Relaxed crystal structures

CdGa2Te4 (P-42m), relaxed in r2SCAN+rVV10:
{"group": "P-42m", "cell": {"a": 5.97, "c": 6.282}, "sites": [["Cd", "1a", 0, 0, 0], ["Ga", "2f", 0.5, 0, 0.5], ["Te", "4n", 0.2753, 0.2753, 0.2473]]}

Tl2ZnS4 (I-4), relaxed in r2SCAN+rVV10:
{"group": "I-4", "cell": {"a": 5.505, "c": 11.287}, "sites": [["Zn", "2a", 0, 0, 0], ["Tl", "2b", 0, 0, 0.5], ["Tl", "2c", 0, 0.5, 0.25], ["S", "8g", 0.2406, 0.293, 0.6291]]}

HgAl2Te4 (P-42m), relaxed in r2SCAN+rVV10:
{"group": "P-42m", "cell": {"a": 5.974, "c": 6.3}, "sites": [["Hg", "1a", 0, 0, 0], ["Al", "2f", 0.5, 0, 0.5], ["Te", "4n", 0.2756, 0.2756, 0.2492]]}
